Relaxed structures from a DFT study of these cases:
- MoCl5 adsorbed on a full inhibitor layer of (dimethylamino)trimethylsilane (bound by SiMe3(NMe2) + H* → SiC3H9* + C2H7N; 2.0 per nm²) on β-Si3N4(0001) with 6.0 OH and 6.0 NH per nm²
- the reaction O-H* + MoCl5 → O-MoCl4* + HCl at a full inhibitor layer of (dimethylamino)trimethylsilane (bound by SiMe3(NMe2) + H* → SiC3H9* + C2H7N; 2.0 per nm²) on β-Si3N4(0001) with 6.0 OH and 6.0 NH per nm²
- the reaction O-[C3H9Si]* + MoCl5 → O-MoCl4* + [C3H9Si]Cl at a full inhibitor layer of (dimethylamino)trimethylsilane (bound by SiMe3(NMe2) + H* → SiC3H9* + C2H7N; 2.0 per nm²) on β-Si3N4(0001) with 6.0 OH and 6.0 NH per nm²
- MoCl5 adsorbed on a full inhibitor layer of (dimethylamino)trimethylsilane (bound by SiMe3(NMe2) + H* → SiC3H9* + C2H7N; 2.0 per nm²), less one molecule per cell, on β-Si3N4(0001) with 6.0 OH and 6.0 NH per nm²
- the reaction O-H* + MoCl5 → O-MoCl4* + HCl at a full inhibitor layer of (dimethylamino)trimethylsilane (bound by SiMe3(NMe2) + H* → SiC3H9* + C2H7N; 2.0 per nm²), less one molecule per cell, on β-Si3N4(0001) with 6.0 OH and 6.0 NH per nm²
- the reaction O-[C3H9Si]* + MoCl5 → O-MoCl4* + [C3H9Si]Cl at a full inhibitor layer of (dimethylamino)trimethylsilane (bound by SiMe3(NMe2) + H* → SiC3H9* + C2H7N; 2.0 per nm²), less one molecule per cell, on β-Si3N4(0001) with 6.0 OH and 6.0 NH per nm²

They can include metastable forms and reference structures, such as a clean host or a free molecule. Learned potentials proposed many of the starting structures, and made any amorphous part.

A slab (C6Cl5H52MoN60O9Si47, net moment 1 μB), relaxed in r2SCAN+rVV10 with the first 60 atoms held:
180
Lattice="13.1581 0 0 -6.5791 11.3953 0 0 0 27.5" pbc="T T F"
H 10.907 0.976 6
H 6.859 1.361 6
H 1.971 1.461 6
H 4.328 4.775 6
H 0.28 5.159 6
H 8.55 5.26 6
H -2.251 8.573 6
H 6.859 8.958 6
H 1.971 9.058 6
H 4.546 1.866 6.36
H -0.657 2.727 6.36
H 9.269 3.005 6.359
H -2.033 5.664 6.36
H 5.922 6.525 6.36
H 2.689 6.803 6.359
H 4.546 9.463 6.36
H -0.657 10.323 6.36
H -3.89 10.602 6.359
N 8.772 0 7.197
Si 10.487 0.212 7.197
Si 7.731 1.379 7.197
Si 1.52 2.207 7.197
N -0.203 2.392 7.197
N 4.609 2.426 7.197
N 8.752 2.779 7.197
N 2.193 3.798 7.197
Si 3.908 4.011 7.197
Si 1.152 5.177 7.197
Si 8.099 6.006 7.197
N -1.97 6.225 7.197
N 6.376 6.191 7.197
N 2.173 6.577 7.197
N -4.386 7.597 7.197
Si -2.672 7.809 7.197
Si 7.731 8.975 7.197
Si 1.52 9.804 7.197
N -0.203 9.989 7.197
N 4.609 10.023 7.197
N -4.406 10.375 7.197
N 4.386 0 8.649
N 10.985 1.02 8.649
N 1.97 1.372 8.649
N 6.783 1.406 8.649
Si 5.059 1.591 8.649
Si -1.152 2.42 8.649
Si 9.251 3.586 8.649
N -2.193 3.799 8.649
N 4.406 4.818 8.649
N 0.203 5.205 8.649
N 8.549 5.171 8.649
Si -1.52 5.389 8.649
Si 5.427 6.218 8.649
Si 2.672 7.384 8.649
N 4.386 7.597 8.649
N -2.173 8.617 8.649
N 1.97 8.969 8.649
N 6.782 9.003 8.649
Si 5.059 9.188 8.649
Si -1.152 10.017 8.649
Si -3.908 11.183 8.649
Si 10.489 0.204 10.101
Si 7.742 1.386 10.097
Si 1.507 2.21 10.095
N -0.218 2.397 10.096
N 4.626 2.411 10.104
N 8.755 2.794 10.101
N 2.199 3.8 10.129
Si 3.919 3.993 10.098
Si 1.156 5.185 10.103
Si 8.091 6.007 10.102
N -1.964 6.212 10.104
N 6.359 6.195 10.103
N 2.187 6.583 10.099
N 8.766 7.597 10.108
Si -2.672 7.799 10.098
Si 7.739 8.988 10.091
Si 1.51 9.805 10.096
N -0.217 9.978 10.097
N 4.612 10.009 10.097
N -4.399 10.39 10.093
N 2.194 11.393 10.108
N 1.982 1.388 11.532
N 6.803 1.385 11.541
N -2.214 8.62 11.542
N 1.98 8.975 11.535
N 6.789 9.023 11.536
Si -3.896 11.206 11.544
N 10.983 1.004 11.552
Si 5.096 1.571 11.562
Si -1.168 2.411 11.56
Si 9.23 3.598 11.576
N 4.427 4.793 11.561
N 0.215 5.197 11.557
N 8.522 5.182 11.559
Si -1.512 5.386 11.576
Si 5.418 6.213 11.557
Si 2.661 7.395 11.562
Si 5.068 9.193 11.561
Si -1.158 9.987 11.564
N 10.952 3.798 11.655
N 4.387 7.596 11.673
N -2.183 11.388 11.655
N -0.132 2.412 12.907
N 8.691 2.725 12.944
N -2.009 6.283 12.94
N -0.139 9.956 12.926
N -4.396 10.341 12.95
Si 10.474 0.243 13.023
Si 7.721 1.325 13.017
Si 1.543 2.197 13.005
N 4.594 2.441 12.959
Si 3.9 3.986 12.996
Si 1.136 5.13 13.017
Si 8.133 6.009 13.031
N 6.391 6.197 13.012
N 2.164 6.505 12.95
Si -2.695 7.83 13.009
Si 7.732 8.973 12.988
Si 1.543 9.799 13.003
N 4.576 10.05 12.979
N 8.75 7.606 13.109
N 2.202 11.374 13.123
N 2.219 3.785 13.188
H 6.151 7.008 13.591
H 4.081 9.427 13.619
H -3.617 10.24 13.598
H 4.273 1.816 13.694
H 2.873 6.519 13.678
H -0.605 2.645 13.771
H 9.236 2.938 13.772
H -1.891 5.779 13.811
H -0.595 10.25 13.78
H 5.38 5.332 13.934
H 1.817 0.365 14.119
H 5.982 9.576 14.13
O 10.972 1.096 14.302
O 1.998 1.309 14.295
O 4.518 4.886 14.285
O 0.117 5.115 14.303
O -2.257 8.723 14.29
O 2.083 8.996 14.327
O 6.741 8.977 14.282
O 6.788 1.246 14.357
O 8.638 5.219 14.364
H 1.804 8.07 14.36
H 6.317 2.053 14.589
H 7.978 4.715 14.862
H 0.58 4.966 15.137
Si 11.01 1.071 15.965
Si -2.237 8.694 15.958
H 0.246 1.754 16.055
H -0.838 3.156 16.137
H -3.001 6.347 16.149
H -1.231 6.45 16.142
H 0.189 9.209 16.137
H 3.82 10.07 16.145
H -0.769 10.69 16.112
H 8.551 1.306 16.226
Cl 5.462 6.973 16.151
H -4.691 9.011 16.203
H -3.843 10.566 16.228
Cl 3.444 2.932 16.286
H 9.36 2.879 16.259
H 5.578 10.281 16.273
Cl 6.548 3.849 16.393
Cl 2.357 5.998 16.381
C -0.695 2.122 16.469
Mo 4.464 4.947 16.496
C -2.145 6.922 16.514
C -0.742 9.662 16.487
C 4.611 10.709 16.549
C 9.436 1.837 16.585
C -3.792 9.523 16.557
H -0.596 2.147 17.557
H -2.134 6.853 17.604
H -3.82 9.531 17.65
H -0.692 9.719 17.578
H 4.538 10.662 17.639
H 9.404 1.844 17.677
Cl 4.53 5.069 18.734

A slab (C6Cl5H52MoN60O9Si47, net moment 1 μB), relaxed in r2SCAN+rVV10 with the first 60 atoms held:
180
Lattice="13.1581 0 0 -6.5791 11.3953 0 0 0 27.5" pbc="T T F"
H 10.907 0.976 6
H 6.859 1.361 6
H 1.971 1.461 6
H 4.328 4.775 6
H 0.28 5.159 6
H 8.55 5.26 6
H -2.251 8.573 6
H 6.859 8.958 6
H 1.971 9.058 6
H 4.546 1.866 6.36
H -0.657 2.727 6.36
H 9.269 3.005 6.359
H -2.033 5.664 6.36
H 5.922 6.525 6.36
H 2.689 6.803 6.359
H 4.546 9.463 6.36
H -0.657 10.323 6.36
H -3.89 10.602 6.359
N 8.772 0 7.197
Si 10.487 0.212 7.197
Si 7.731 1.379 7.197
Si 1.52 2.207 7.197
N -0.203 2.392 7.197
N 4.609 2.426 7.197
N 8.752 2.779 7.197
N 2.193 3.798 7.197
Si 3.908 4.011 7.197
Si 1.152 5.177 7.197
Si 8.099 6.006 7.197
N -1.97 6.225 7.197
N 6.376 6.191 7.197
N 2.173 6.577 7.197
N -4.386 7.597 7.197
Si -2.672 7.809 7.197
Si 7.731 8.975 7.197
Si 1.52 9.804 7.197
N -0.203 9.989 7.197
N 4.609 10.023 7.197
N -4.406 10.375 7.197
N 4.386 0 8.649
N 10.985 1.02 8.649
N 1.97 1.372 8.649
N 6.783 1.406 8.649
Si 5.059 1.591 8.649
Si -1.152 2.42 8.649
Si 9.251 3.586 8.649
N -2.193 3.799 8.649
N 4.406 4.818 8.649
N 0.203 5.205 8.649
N 8.549 5.171 8.649
Si -1.52 5.389 8.649
Si 5.427 6.218 8.649
Si 2.672 7.384 8.649
N 4.386 7.597 8.649
N -2.173 8.617 8.649
N 1.97 8.969 8.649
N 6.782 9.003 8.649
Si 5.059 9.188 8.649
Si -1.152 10.017 8.649
Si -3.908 11.183 8.649
Si 10.489 0.204 10.101
Si 7.741 1.387 10.097
Si 1.507 2.21 10.094
N -0.218 2.397 10.096
N 4.624 2.41 10.104
N 8.757 2.794 10.1
N 2.199 3.801 10.129
Si 3.919 3.993 10.098
Si 1.156 5.185 10.103
Si 8.091 6.007 10.102
N -1.964 6.212 10.104
N 6.359 6.195 10.103
N 2.187 6.584 10.099
N 8.766 7.597 10.108
Si -2.672 7.799 10.097
Si 7.739 8.987 10.091
Si 1.51 9.805 10.096
N -0.217 9.979 10.097
N 4.612 10.009 10.097
N -4.399 10.389 10.093
N 2.194 11.394 10.109
N 1.982 1.388 11.531
N 6.802 1.389 11.541
N -2.214 8.62 11.542
N 1.981 8.976 11.536
N 6.788 9.023 11.536
Si -3.898 11.205 11.543
N 10.983 1.004 11.551
Si 5.094 1.57 11.561
Si -1.168 2.412 11.56
Si 9.232 3.599 11.574
N 4.43 4.79 11.562
N 0.216 5.197 11.557
N 8.523 5.182 11.559
Si -1.512 5.387 11.575
Si 5.418 6.212 11.558
Si 2.661 7.396 11.562
Si 5.067 9.193 11.561
Si -1.158 9.986 11.563
N 10.954 3.798 11.653
N 4.387 7.595 11.674
N -2.184 11.387 11.655
N -0.132 2.412 12.907
N 8.696 2.723 12.94
N -2.01 6.283 12.939
N -0.139 9.955 12.925
N -4.398 10.341 12.95
Si 10.474 0.245 13.023
Si 7.722 1.327 13.016
Si 1.541 2.198 13.003
N 4.59 2.434 12.965
Si 3.899 3.985 12.997
Si 1.136 5.129 13.016
Si 8.133 6.008 13.03
N 6.391 6.197 13.012
N 2.166 6.505 12.951
Si -2.696 7.83 13.009
Si 7.731 8.973 12.989
Si 1.543 9.799 13.003
N 4.575 10.051 12.979
N 8.749 7.606 13.11
N 2.202 11.375 13.13
N 2.219 3.784 13.187
H 6.15 7.006 13.592
H 4.08 9.427 13.618
H -3.616 10.237 13.595
H 4.207 1.804 13.666
H 2.876 6.516 13.678
H -0.604 2.652 13.769
H 9.233 2.942 13.771
H -1.889 5.78 13.811
H -0.595 10.252 13.778
H 5.381 5.325 13.937
H 1.824 0.366 14.117
H 5.981 9.578 14.128
O 10.976 1.098 14.301
O 2.007 1.31 14.291
O 4.519 4.88 14.286
O 0.115 5.114 14.3
O -2.256 8.726 14.288
O 2.083 8.993 14.326
O 6.739 8.978 14.283
O 6.787 1.264 14.355
O 8.633 5.216 14.363
H 1.805 8.067 14.355
H 6.205 2.024 14.472
H 7.973 4.709 14.858
H 0.582 5.002 15.139
Si 11.008 1.088 15.963
Si -2.241 8.71 15.955
H 0.259 1.724 16.061
H -0.798 3.146 16.125
H -3.044 6.377 16.146
Cl 5.408 6.99 16.142
H 0.193 9.183 16.144
H -0.736 10.683 16.112
H 8.552 1.394 16.201
H 9.408 2.943 16.243
H -1.274 6.45 16.164
H -4.69 9.086 16.177
H 3.764 10.104 16.159
H -3.803 10.618 16.213
Cl 3.457 2.927 16.286
H 5.527 10.277 16.278
Cl 6.555 3.898 16.441
Cl 2.335 5.982 16.398
C -0.678 2.113 16.466
Mo 4.457 4.947 16.502
C -2.185 6.939 16.521
C -3.782 9.574 16.541
C -0.731 9.654 16.487
C 9.449 1.898 16.569
C 4.571 10.726 16.559
H -0.586 2.145 17.555
H -2.19 6.873 17.612
H -3.823 9.583 17.634
H -0.686 9.712 17.578
H 4.503 10.684 17.649
H 9.408 1.906 17.661
Cl 4.498 5.075 18.744

A slab (C6H52N60O9Si47), relaxed in r2SCAN+rVV10 with the first 60 atoms held:
174
Lattice="13.1581 0 0 -6.5791 11.3953 0 0 0 25" pbc="T T F"
H 10.907 0.976 6
H 6.859 1.361 6
H 1.971 1.461 6
H 4.328 4.775 6
H 0.28 5.159 6
H 8.55 5.26 6
H -2.251 8.573 6
H 6.859 8.958 6
H 1.971 9.058 6
H 4.546 1.866 6.36
H -0.657 2.727 6.36
H 9.269 3.005 6.359
H -2.033 5.664 6.36
H 5.922 6.525 6.36
H 2.689 6.803 6.359
H 4.546 9.463 6.36
H -0.657 10.323 6.36
H -3.89 10.602 6.359
N 8.772 0 7.197
Si 10.487 0.212 7.197
Si 7.731 1.379 7.197
Si 1.52 2.207 7.197
N -0.203 2.392 7.197
N 4.609 2.426 7.197
N 8.752 2.779 7.197
N 2.193 3.798 7.197
Si 3.908 4.011 7.197
Si 1.152 5.177 7.197
Si 8.099 6.006 7.197
N -1.97 6.225 7.197
N 6.376 6.191 7.197
N 2.173 6.577 7.197
N -4.386 7.597 7.197
Si -2.672 7.809 7.197
Si 7.731 8.975 7.197
Si 1.52 9.804 7.197
N -0.203 9.989 7.197
N 4.609 10.023 7.197
N -4.406 10.375 7.197
N 4.386 0 8.649
N 10.985 1.02 8.649
N 1.97 1.372 8.649
N 6.783 1.406 8.649
Si 5.059 1.591 8.649
Si -1.152 2.42 8.649
Si 9.251 3.586 8.649
N -2.193 3.799 8.649
N 4.406 4.818 8.649
N 0.203 5.205 8.649
N 8.549 5.171 8.649
Si -1.52 5.389 8.649
Si 5.427 6.218 8.649
Si 2.672 7.384 8.649
N 4.386 7.597 8.649
N -2.173 8.617 8.649
N 1.97 8.969 8.649
N 6.782 9.003 8.649
Si 5.059 9.188 8.649
Si -1.152 10.017 8.649
Si -3.908 11.183 8.649
N 8.769 0.001 10.118
Si 10.488 0.203 10.101
Si 7.739 1.393 10.098
Si 1.513 2.21 10.094
N -0.215 2.393 10.097
N 4.619 2.408 10.101
N 8.765 2.792 10.098
N 2.198 3.8 10.12
Si 3.918 3.996 10.099
Si 1.159 5.185 10.102
Si 8.084 6.004 10.1
N -1.96 6.212 10.106
N 6.357 6.196 10.099
N 2.184 6.588 10.099
N 8.766 7.594 10.117
Si -2.672 7.799 10.1
Si 7.737 8.986 10.096
Si 1.508 9.805 10.096
N -0.219 9.983 10.099
N 4.614 10.01 10.101
N -4.398 10.388 10.095
N 1.987 1.386 11.533
N 6.8 1.425 11.548
N -2.211 8.619 11.546
N 1.977 8.98 11.538
N 6.794 9.027 11.546
N 10.979 1.006 11.555
Si 5.081 1.578 11.563
Si -1.158 2.407 11.56
Si 9.249 3.603 11.563
N 4.424 4.791 11.551
N 0.223 5.203 11.559
N 8.523 5.171 11.551
Si -1.5 5.392 11.577
Si 5.421 6.206 11.565
Si 2.665 7.398 11.561
Si 5.073 9.188 11.564
Si -1.162 9.991 11.563
Si -3.905 11.198 11.552
N -2.191 3.798 11.66
N 4.387 7.596 11.671
N -2.189 11.389 11.661
N -0.129 2.384 12.916
N -1.975 6.292 12.948
N -0.139 9.979 12.922
Si 10.475 0.235 13.019
Si 7.721 1.339 13.018
Si 1.552 2.207 12.998
N 4.584 2.438 12.976
N 8.748 2.724 12.962
Si 3.91 4.016 13.018
Si 1.149 5.136 13.016
Si 8.129 6.01 13.023
N 6.418 6.219 12.968
N 2.171 6.52 12.966
Si -2.682 7.831 13.018
Si 7.728 8.953 13.007
Si 1.54 9.807 13.003
N 4.577 10.049 12.986
N -4.411 10.339 12.965
N 2.215 3.788 13.161
N 8.768 7.597 13.151
N 2.199 11.386 13.153
H 4.112 1.816 13.632
H 9.517 2.657 13.625
H 2.947 6.43 13.622
H 6.117 6.941 13.623
H 4.07 9.424 13.615
H -3.628 10.239 13.608
H -0.622 2.544 13.783
H -1.929 5.76 13.809
H -0.596 10.277 13.775
H 1.856 0.417 14.191
H 6.018 1.964 14.221
H 8.41 4.213 14.212
H 5.281 5.219 14.219
H 1.864 8.023 14.21
H 5.979 9.541 14.159
O 10.95 1.124 14.295
O 6.756 1.34 14.334
O 2.044 1.367 14.316
O 4.371 4.888 14.321
O 0.177 5.146 14.347
O 8.588 5.161 14.339
O -2.236 8.738 14.289
O 6.73 8.933 14.304
O 2.072 8.969 14.308
H 0.516 4.581 15.047
Si 10.947 1.118 15.96
H 0.145 1.933 16.027
Si -2.232 8.706 15.954
H -3.099 6.391 16.122
H 0.209 9.13 16.124
H 3.849 10.104 16.136
H 8.479 1.232 16.245
H 9.188 2.849 16.198
H -1.027 3.269 16.171
H -1.326 6.422 16.16
H -4.67 9.148 16.173
H -0.694 10.646 16.16
H -3.74 10.655 16.219
H 5.594 10.378 16.311
C -0.809 2.238 16.467
C -2.229 6.931 16.509
C -3.751 9.609 16.541
C -0.7 9.605 16.501
C 9.338 1.827 16.56
C 4.606 10.771 16.561
H -0.687 2.237 17.553
H -2.253 6.862 17.599
H -3.793 9.614 17.634
H -0.639 9.624 17.593
H 4.501 10.724 17.648
H 9.334 1.876 17.653

A slab (C6H52N60O9Si47), relaxed in r2SCAN+rVV10 with the first 60 atoms held:
174
Lattice="13.1581 0 0 -6.5791 11.3953 0 0 0 25" pbc="T T F"
H 10.907 0.976 6
H 6.859 1.361 6
H 1.971 1.461 6
H 4.328 4.775 6
H 0.28 5.159 6
H 8.55 5.26 6
H -2.251 8.573 6
H 6.859 8.958 6
H 1.971 9.058 6
H 4.546 1.866 6.36
H -0.657 2.727 6.36
H 9.269 3.005 6.359
H -2.033 5.664 6.36
H 5.922 6.525 6.36
H 2.689 6.803 6.359
H 4.546 9.463 6.36
H -0.657 10.323 6.36
H -3.89 10.602 6.359
N 8.772 0 7.197
Si 10.487 0.212 7.197
Si 7.731 1.379 7.197
Si 1.52 2.207 7.197
N -0.203 2.392 7.197
N 4.609 2.426 7.197
N 8.752 2.779 7.197
N 2.193 3.798 7.197
Si 3.908 4.011 7.197
Si 1.152 5.177 7.197
Si 8.099 6.006 7.197
N -1.97 6.225 7.197
N 6.376 6.191 7.197
N 2.173 6.577 7.197
N -4.386 7.597 7.197
Si -2.672 7.809 7.197
Si 7.731 8.975 7.197
Si 1.52 9.804 7.197
N -0.203 9.989 7.197
N 4.609 10.023 7.197
N -4.406 10.375 7.197
N 4.386 0 8.649
N 10.985 1.02 8.649
N 1.97 1.372 8.649
N 6.783 1.406 8.649
Si 5.059 1.591 8.649
Si -1.152 2.42 8.649
Si 9.251 3.586 8.649
N -2.193 3.799 8.649
N 4.406 4.818 8.649
N 0.203 5.205 8.649
N 8.549 5.171 8.649
Si -1.52 5.389 8.649
Si 5.427 6.218 8.649
Si 2.672 7.384 8.649
N 4.386 7.597 8.649
N -2.173 8.617 8.649
N 1.97 8.969 8.649
N 6.782 9.003 8.649
Si 5.059 9.188 8.649
Si -1.152 10.017 8.649
Si -3.908 11.183 8.649
N 8.77 0.001 10.114
Si 10.489 0.201 10.1
Si 7.739 1.39 10.097
Si 1.512 2.213 10.098
N -0.216 2.393 10.1
N 4.616 2.412 10.097
N 8.766 2.789 10.096
N 2.193 3.805 10.122
Si 3.914 3.998 10.096
Si 1.158 5.193 10.101
Si 8.084 6.006 10.096
N -1.965 6.207 10.103
N 6.358 6.192 10.098
N 2.187 6.59 10.099
N 8.771 7.593 10.115
Si -2.668 7.796 10.102
Si 7.738 8.982 10.094
Si 1.505 9.807 10.095
N -0.222 9.988 10.101
N 4.617 10.011 10.1
N -4.401 10.388 10.1
N 1.99 1.399 11.548
N 6.798 1.427 11.547
N 4.419 4.796 11.547
N 8.519 5.168 11.547
N 1.975 8.983 11.537
N 6.791 8.985 11.536
N 10.982 1.004 11.554
Si 5.079 1.578 11.556
Si -1.157 2.402 11.566
Si 9.246 3.599 11.558
N 0.218 5.234 11.555
Si -1.504 5.389 11.572
Si 5.416 6.208 11.56
Si 2.667 7.406 11.558
N -2.189 8.6 11.556
Si 5.079 9.185 11.561
Si -1.167 9.996 11.568
Si -3.916 11.198 11.563
N -2.192 3.798 11.67
N 4.386 7.598 11.667
N -2.195 11.393 11.656
N -0.132 2.4 12.929
N -0.142 9.983 12.925
N -4.463 10.339 12.929
Si 10.476 0.229 13.016
Si 7.722 1.339 13.015
Si 1.548 2.226 12.996
N 4.581 2.448 12.964
N 8.752 2.724 12.961
Si 3.902 4.025 13.011
Si 1.147 5.161 13.021
Si 8.11 6.009 13.01
N 6.404 6.209 12.974
N -2.018 6.253 12.98
N 2.181 6.535 12.966
Si -2.696 7.841 13.029
Si 7.724 8.952 13.003
Si 1.537 9.81 13.002
N 4.582 10.048 12.979
N 8.76 7.587 13.148
N 2.197 11.387 13.137
N 2.204 3.811 13.161
H 4.125 1.809 13.612
H 9.536 2.631 13.604
H -2.492 5.625 13.629
H 2.957 6.44 13.62
H 6.111 6.941 13.62
H 4.089 9.42 13.616
H -0.582 2.772 13.756
H -0.612 10.229 13.786
H -4.084 10.677 13.805
H 6.038 1.993 14.225
H 8.444 4.204 14.179
H 5.281 5.204 14.225
H -0.571 5.769 14.207
H 1.878 8.029 14.21
H 6.024 9.566 14.206
O 10.929 1.117 14.293
O 2.09 1.378 14.316
O 6.769 1.364 14.341
O 4.37 4.875 14.327
O 0.181 5.164 14.338
O 8.617 5.155 14.312
O -2.2 8.691 14.31
O 6.738 8.912 14.31
O 2.069 8.978 14.311
H 2.192 1.944 15.088
H 0.2 0.482 15.937
Si 10.976 1.155 15.954
H -1.119 3.416 15.983
H 10.28 3.54 16.019
Si -2.241 8.721 15.967
H -4.675 9.215 16.139
H -0.654 10.628 16.138
H -3.722 10.701 16.127
H -3.151 6.427 16.177
H 0.206 9.091 16.177
H 8.525 0.962 16.29
H -1.387 6.417 16.343
H 2.715 10.775 16.309
C 11.131 2.961 16.391
H 5.757 10.513 16.376
C 12.471 0.195 16.508
C -0.698 9.602 16.518
C -3.751 9.672 16.499
C 9.41 0.419 16.631
C -2.297 6.968 16.595
H 11.161 3.1 17.475
H 12.678 0.365 17.568
H -3.808 9.727 17.59
H -0.655 9.662 17.609
H 9.417 0.432 17.724
H -2.395 6.947 17.684

A slab (C6Cl5H52MoN60O9Si47, net moment 1 μB), relaxed in r2SCAN+rVV10 with the first 60 atoms held:
180
Lattice="13.1581 0 0 -6.5791 11.3953 0 0 0 27.5" pbc="T T F"
H 10.907 0.976 6
H 6.859 1.361 6
H 1.971 1.461 6
H 4.328 4.775 6
H 0.28 5.159 6
H 8.55 5.26 6
H -2.251 8.573 6
H 6.859 8.958 6
H 1.971 9.058 6
H 4.546 1.866 6.36
H -0.657 2.727 6.36
H 9.269 3.005 6.359
H -2.033 5.664 6.36
H 5.922 6.525 6.36
H 2.689 6.803 6.359
H 4.546 9.463 6.36
H -0.657 10.323 6.36
H -3.89 10.602 6.359
N 8.772 0 7.197
Si 10.487 0.212 7.197
Si 7.731 1.379 7.197
Si 1.52 2.207 7.197
N -0.203 2.392 7.197
N 4.609 2.426 7.197
N 8.752 2.779 7.197
N 2.193 3.798 7.197
Si 3.908 4.011 7.197
Si 1.152 5.177 7.197
Si 8.099 6.006 7.197
N -1.97 6.225 7.197
N 6.376 6.191 7.197
N 2.173 6.577 7.197
N -4.386 7.597 7.197
Si -2.672 7.809 7.197
Si 7.731 8.975 7.197
Si 1.52 9.804 7.197
N -0.203 9.989 7.197
N 4.609 10.023 7.197
N -4.406 10.375 7.197
N 4.386 0 8.649
N 10.985 1.02 8.649
N 1.97 1.372 8.649
N 6.783 1.406 8.649
Si 5.059 1.591 8.649
Si -1.152 2.42 8.649
Si 9.251 3.586 8.649
N -2.193 3.799 8.649
N 4.406 4.818 8.649
N 0.203 5.205 8.649
N 8.549 5.171 8.649
Si -1.52 5.389 8.649
Si 5.427 6.218 8.649
Si 2.672 7.384 8.649
N 4.386 7.597 8.649
N -2.173 8.617 8.649
N 1.97 8.969 8.649
N 6.782 9.003 8.649
Si 5.059 9.188 8.649
Si -1.152 10.017 8.649
Si -3.908 11.183 8.649
N 8.772 0 10.104
Si 10.49 0.199 10.1
Si 7.743 1.388 10.094
Si 1.508 2.207 10.101
N -0.218 2.392 10.102
N 4.62 2.416 10.101
N 8.764 2.79 10.098
N 2.191 3.801 10.124
Si 3.907 3.996 10.081
Si 1.154 5.191 10.099
Si 8.087 6.006 10.098
N -1.965 6.208 10.102
N 6.358 6.185 10.099
N 2.185 6.586 10.097
N 8.771 7.594 10.11
Si -2.669 7.797 10.104
Si 7.738 8.982 10.096
Si 1.506 9.808 10.094
N -0.221 9.988 10.102
N 4.618 10.009 10.101
N -4.399 10.389 10.1
N 10.979 1.004 11.55
N 6.801 1.415 11.542
N 4.396 4.815 11.535
N 0.21 5.22 11.547
N 8.531 5.173 11.544
N 1.979 8.983 11.533
N 6.791 8.98 11.535
N 1.991 1.398 11.552
Si 5.09 1.575 11.556
Si -1.163 2.401 11.568
Si 9.236 3.597 11.566
Si -1.515 5.386 11.572
Si 5.425 6.218 11.564
Si 2.666 7.406 11.554
N -2.188 8.601 11.556
Si 5.082 9.186 11.567
Si -1.164 9.994 11.572
Si -3.914 11.194 11.568
N 4.387 0.001 11.662
N 10.958 3.793 11.673
N 4.384 7.597 11.672
N -0.14 2.389 12.933
Si 3.853 3.989 12.916
N 2.157 6.524 12.941
N -0.138 9.97 12.927
N -4.464 10.333 12.926
Si 10.478 0.23 13.016
Si 7.722 1.326 13.011
Si 1.534 2.198 13.011
N 4.596 2.473 12.957
N 8.724 2.728 12.969
Si 1.124 5.159 13.016
Si 8.111 6.007 13.011
N 6.414 6.173 12.955
N -2.013 6.254 12.98
Si -2.695 7.841 13.033
Si 7.721 8.944 13.006
Si 1.542 9.808 12.997
N 4.591 10.055 12.978
N 8.763 7.585 13.137
N 2.203 11.381 13.105
N 2.185 3.802 13.157
H 9.497 2.653 13.628
H -2.49 5.629 13.631
H 4.143 9.427 13.645
H 4.245 1.839 13.671
H 2.817 6.611 13.706
H 6.048 6.73 13.722
H -0.603 2.714 13.773
H -0.604 10.223 13.79
H -4.094 10.674 13.805
H -0.58 5.754 14.225
O 10.915 1.126 14.289
O 6.787 1.259 14.347
O 2.084 1.363 14.321
H 8.404 4.249 14.279
O 4.357 4.851 14.325
O 0.179 5.155 14.341
O 8.646 5.187 14.324
O -2.197 8.688 14.313
O 6.758 8.915 14.324
O 2.081 9.017 14.332
H 6.075 9.602 14.271
H 1.738 8.119 14.413
H 6.283 2.052 14.555
H 2.221 1.911 15.105
H 0.134 0.279 15.91
Si 10.984 1.174 15.957
H -0.9 3.333 15.99
H 10.515 3.611 15.962
Si -2.234 8.718 15.976
Mo 4.451 4.935 16.078
H -3.762 10.665 16.143
H -0.67 10.651 16.133
H -3.091 6.403 16.187
H 0.211 9.126 16.21
H -4.676 9.152 16.158
H 8.53 1.235 16.298
H -1.323 6.434 16.347
H 2.553 10.977 16.333
C 11.3 2.964 16.368
H 5.568 10.419 16.406
C 12.391 0.085 16.499
C -3.761 9.635 16.512
C -0.707 9.629 16.525
C 9.355 0.606 16.641
Cl 6.253 3.585 16.565
Cl 2.649 6.312 16.602
Cl 5.783 6.7 16.613
C -2.246 6.964 16.6
Cl 3.146 3.223 16.927
H 11.304 3.115 17.451
H 12.633 0.256 17.552
H -3.813 9.686 17.603
H -0.679 9.705 17.615
H 9.367 0.624 17.734
H -2.34 6.941 17.688
H 3.479 8.184 17.85
Cl 3.73 9.063 18.761
